Relaxed surfaces of SrRu2Si2 (I4/mmm)

Miller indices refer to the conventional cell with roughly a = 4.2 Å, c = 10.3 Å. A slab's termination, or an adsorbate's site, needn't be the most stable one. Unless it was free, the lattice is the bulk crystal's, which may come from another functional.

A (001) slab (12 Ru, 12 Si and 6 Sr atoms), relaxed in r2SCAN:
30
Lattice="6.0033 0 0 0 6.0033 0 0 0 30.6712" pbc="T T F"
Sr 0 0 7.898
Si 3.002 0 9.225
Si 0 3.002 9.225
Ru 1.506 1.506 10.225
Ru 4.498 1.506 10.225
Ru 1.506 4.498 10.225
Ru 4.498 4.498 10.225
Si 0 0 11.272
Si 3.002 3.002 11.265
Sr 3.002 0 12.763
Sr 0 3.002 12.76
Si 0 0 14.29
Si 3.002 3.002 14.311
Ru 1.498 1.501 15.336
Ru 4.505 1.501 15.336
Ru 1.498 4.502 15.336
Ru 4.505 4.502 15.336
Si 3.002 0 16.36
Si 0 3.002 16.381
Sr 0 0 17.911
Sr 3.002 3.002 17.908
Si 3.002 0 19.406
Si 0 3.002 19.399
Ru 1.506 1.496 20.446
Ru 4.498 1.496 20.446
Ru 1.506 4.507 20.446
Ru 4.498 4.507 20.446
Si 0 0 21.446
Si 3.002 3.002 21.446
Sr 0 3.002 22.773

A (001) slab (6 Ru, 6 Si and 3 Sr atoms), relaxed in r2SCAN with the first 5 atoms held:
15
Lattice="4.245 0 0 0 4.245 0 0 0 29.1588" pbc="T T F"
Si 2.122 2.122 12.79
Ru 2.122 0 13.823
Ru 0 2.122 13.823
Si 0 0 14.856
Sr 2.122 2.122 16.368
Si 0 0 7.777
Ru 2.122 0 8.68
Ru 0 2.122 8.68
Si 2.122 2.122 9.691
Sr 0 0 11.246
Si 0 0 17.839
Ru 2.122 0 18.898
Ru 0 2.122 18.898
Si 2.122 2.122 19.947
Sr 0 0 21.299
